Relaxed surfaces of CaLu2O4 (Pnma)

Miller indices refer to the conventional cell with roughly a = 9.7 Å, b = 3.3 Å, c = 11.6 Å. A slab's termination, or an adsorbate's site, needn't be the most stable one. Unless it was free, the lattice is the bulk crystal's, which may come from another functional.

A (001) slab (4 Ca, 8 Lu and 16 O atoms), relaxed in r2SCAN with the first 12 atoms held:
28
Lattice="3.2853 0 0 0 9.6924 0 0 0 25.9642" pbc="T T F"
O 2.464 5.604 11.019
Lu 2.464 0.746 11.371
Lu 0.821 4.086 11.394
Ca 0.821 7.314 11.815
O 2.464 2.779 12.191
O 0.821 0.089 12.569
O 0.821 4.936 13.395
O 2.464 7.625 13.773
Ca 0.821 2.468 14.149
Lu 2.464 5.593 14.593
Lu 0.821 8.932 14.571
O 2.464 0.758 14.945
O 2.464 0.344 7.804
O 0.821 6.952 8.247
Ca 2.464 2.376 8.602
Lu 0.821 9.063 8.698
Lu 2.464 5.82 8.895
O 0.821 4.155 8.996
O 0.821 1.432 9.972
O 2.464 8.454 10.347
O 2.464 3.608 15.617
O 0.821 6.278 15.992
O 0.821 9.002 16.968
Lu 2.464 0.974 17.07
Lu 0.821 4.217 17.267
Ca 2.464 7.223 17.362
O 0.821 2.106 17.717
O 2.464 5.19 18.161

A (100) slab (8 Ca, 16 Lu and 32 O atoms), relaxed in r2SCAN:
56
Lattice="3.2853 0 0 0 11.5495 0 0 0 34.5356" pbc="T T F"
Ca 0.821 1.867 7.908
O 2.464 3.484 7.995
O 2.464 0.266 8.587
Lu 0.821 4.486 9.194
O 0.821 6.59 9.233
Lu 0.821 10.333 9.297
O 2.464 9.168 9.833
O 0.821 2.425 10.156
Lu 2.464 7.081 10.494
Lu 2.464 1.284 10.834
O 2.464 4.809 10.751
O 0.821 11.261 11.177
O 0.821 7.897 11.988
Ca 0.821 4.101 12.416
Ca 2.464 9.701 12.382
O 2.464 2.071 12.807
O 2.464 5.496 13.58
Lu 0.821 7.041 14.001
O 0.821 10.661 14.042
Lu 0.821 1.329 14.155
O 2.464 8.281 14.629
O 0.821 3.303 15.01
O 2.464 0.918 15.634
Lu 2.464 4.531 15.612
Lu 2.464 10.249 15.552
O 0.821 6.074 16.08
O 0.821 9.473 16.868
Ca 2.464 7.515 17.178
Ca 0.821 1.74 17.358
O 2.464 3.698 17.668
O 2.464 0.3 18.455
O 0.821 6.693 18.902
Lu 0.821 10.306 18.923
Lu 0.821 4.474 18.983
O 2.464 9.078 19.526
O 0.821 2.506 19.906
Lu 2.464 7.103 20.381
Lu 2.464 1.266 20.535
O 2.464 4.886 20.493
O 0.821 11.271 20.955
O 0.821 7.846 21.729
Ca 2.464 9.876 22.12
Ca 0.821 3.927 22.154
O 2.464 2.122 22.548
O 2.464 5.487 23.359
Lu 0.821 7.059 23.701
O 0.821 10.584 23.784
Lu 0.821 1.306 24.042
O 2.464 8.2 24.38
O 0.821 3.393 24.703
Lu 2.464 4.559 25.239
O 2.464 0.815 25.303
Lu 2.464 10.261 25.342
O 0.821 6.041 25.949
O 0.821 9.259 26.541
Ca 2.464 7.641 26.628

A (302) slab (16 Ca, 32 Lu and 64 O atoms), relaxed in r2SCAN with the first 44 atoms held:
112
Lattice="3.2853 0 0 0 39.7025 0 0 0 26.5349" pbc="T T F"
O 0.821 20.69 11.439
O 0.821 17.735 11.734
Lu 2.464 19.102 11.722
Ca 2.464 22.514 11.684
Lu 2.464 38.94 11.746
Ca 0.821 2.706 11.762
Lu 0.821 5.901 11.828
Lu 0.821 25.779 11.829
Lu 2.464 8.911 11.887
Lu 2.464 28.735 11.886
Ca 2.464 12.106 11.954
Lu 0.821 15.574 11.97
Ca 0.821 32.001 12.032
Lu 0.821 35.412 11.993
O 2.464 36.779 11.981
O 2.464 33.824 12.276
O 0.821 10.245 12.638
O 2.464 6.969 12.971
O 2.464 25.054 12.988
O 0.821 13.635 13.057
O 0.821 27.663 13.091
O 2.464 30.443 13.259
O 0.821 38.882 13.276
O 2.464 1.96 13.444
O 0.821 4.57 13.547
O 2.464 15.988 13.478
O 0.821 22.654 13.564
O 2.464 19.378 13.897
O 0.821 35.501 14.259
Lu 2.464 33.913 14.542
Ca 2.464 37.325 14.503
Lu 0.821 0.888 14.649
Lu 2.464 14.049 14.565
Ca 0.821 17.517 14.581
Lu 0.821 20.713 14.648
O 0.821 32.547 14.554
Lu 2.464 3.844 14.705
Lu 2.464 23.722 14.707
Lu 0.821 10.521 14.812
O 2.464 11.888 14.801
Ca 2.464 26.917 14.773
Lu 0.821 30.385 14.789
Ca 0.821 7.11 14.851
O 2.464 8.934 15.096
O 2.464 12.111 8.001
O 0.821 15.224 8.191
O 0.821 25.401 8.235
O 0.821 32.739 8.158
O 2.464 39.285 8.213
O 2.464 29.328 8.379
O 0.821 5.919 8.663
O 0.821 2.921 8.753
Lu 2.464 4.239 8.89
Lu 2.464 14.108 8.856
Ca 0.821 27.632 8.89
Lu 0.821 0.61 9.049
Lu 0.821 11.193 8.978
O 2.464 22.04 9.012
Lu 0.821 30.685 8.967
Ca 2.464 7.479 9.118
Lu 2.464 24.428 9.084
Lu 2.464 33.625 9.141
Ca 0.821 17.122 9.324
Lu 0.821 20.724 9.274
Ca 2.464 37.215 9.274
O 2.464 19.06 9.394
O 0.821 35.255 9.685
O 2.464 9.89 9.846
O 0.821 12.807 10.327
O 2.464 31.811 10.252
O 0.821 38.445 10.343
O 2.464 15.689 10.496
O 2.464 26.661 10.51
O 2.464 1.218 10.711
O 0.821 23.889 10.663
O 0.821 29.39 10.745
O 0.821 7.817 10.816
O 2.464 4.618 10.993
O 0.821 25.006 15.542
O 2.464 21.807 15.719
O 2.464 0.233 15.79
O 0.821 28.406 15.824
O 2.464 5.735 15.872
O 0.821 2.962 16.025
O 0.821 13.935 16.039
O 2.464 16.816 16.208
O 2.464 30.881 16.192
O 0.821 37.515 16.283
O 0.821 19.734 16.689
O 2.464 34.07 16.85
O 0.821 10.564 17.141
Ca 2.464 12.501 17.211
Lu 2.464 8.899 17.261
Ca 0.821 32.111 17.261
Ca 0.821 22.144 17.417
Lu 0.821 35.7 17.394
Lu 0.821 5.195 17.451
O 0.821 7.584 17.523
Lu 2.464 29.013 17.486
Ca 2.464 1.991 17.645
Lu 2.464 18.43 17.557
Lu 0.821 25.384 17.645
Lu 2.464 38.641 17.568
Lu 0.821 15.516 17.679
O 2.464 26.702 17.782
O 2.464 23.704 17.872
O 0.821 0.295 18.156
O 2.464 4.223 18.299
O 2.464 14.399 18.344
O 0.821 30.04 18.322
O 2.464 36.587 18.377
O 0.821 17.513 18.534

A (201) slab (12 Ca, 24 Lu and 48 O atoms), relaxed in r2SCAN with the first 41 atoms held:
84
Lattice="3.2853 0 0 0 25.05 0 0 0 30.2586" pbc="T T F"
O 0.821 23.904 12.089
Lu 0.821 11.059 12.236
Lu 2.464 13.991 12.625
O 2.464 1.146 12.771
Ca 0.821 17.219 13.137
O 2.464 10.208 13.305
Lu 0.821 20.613 13.482
O 2.464 4.467 13.569
O 0.821 7.759 13.608
O 2.464 19.004 13.585
O 2.464 21.972 13.624
Lu 2.464 24.147 13.634
O 0.821 12.79 13.701
Ca 0.821 2.541 14.04
O 2.464 15.533 14.181
Lu 0.821 5.708 14.466
Lu 2.464 8.692 14.863
O 0.821 23.917 15.148
Ca 2.464 11.859 15.289
O 2.464 1.61 15.628
O 2.464 6.641 15.721
Lu 0.821 15.304 15.695
O 0.821 17.478 15.704
O 0.821 20.447 15.744
O 0.821 9.933 15.76
Lu 2.464 18.837 15.847
O 0.821 4.192 16.024
Ca 2.464 22.231 16.192
O 0.821 13.255 16.558
Lu 0.821 0.409 16.704
Lu 2.464 3.341 17.093
O 2.464 15.546 17.24
Ca 0.821 6.569 17.605
O 2.464 24.609 17.774
Lu 0.821 9.963 17.951
O 2.464 18.867 18.038
O 2.464 8.354 18.054
O 2.464 11.323 18.093
Lu 2.464 13.497 18.103
O 0.821 22.159 18.077
O 0.821 2.14 18.17
O 0.821 11.098 8.586
O 2.464 7.755 8.87
Ca 0.821 2.925 8.97
O 2.464 4.714 9.032
Lu 0.821 6.426 9.076
O 2.464 14.962 9.176
Lu 2.464 10.014 9.295
O 0.821 18.378 9.342
Ca 0.821 13.185 9.529
O 2.464 1.388 9.75
Lu 0.821 16.197 9.922
Lu 2.464 19.077 10.415
O 0.821 9.357 10.836
O 2.464 12.111 11.026
Lu 0.821 0.969 11.23
O 0.821 6.14 11.163
O 0.821 20.743 11.161
Ca 2.464 22.362 11.213
O 0.821 3.201 11.26
O 2.464 17.207 11.311
Lu 2.464 4.55 11.432
O 0.821 14.766 11.544
Ca 2.464 8.009 11.833
O 2.464 5.065 18.435
Ca 0.821 16.942 18.581
Lu 0.821 20.126 19.203
Lu 2.464 23.1 19.412
O 0.821 13.095 19.532
Ca 2.464 1.063 19.799
Lu 0.821 4.415 20.007
O 2.464 15.759 20.097
O 2.464 21.095 20.138
O 0.821 24.478 20.129
Lu 2.464 8.073 20.203
O 0.821 6.69 20.299
O 0.821 9.65 20.251
O 0.821 18.334 20.46
O 2.464 3.304 20.638
Ca 2.464 11.64 20.558
Lu 0.821 14.498 21.365
Lu 2.464 17.357 21.529
O 2.464 13.281 21.917
O 0.821 16.353 22.455
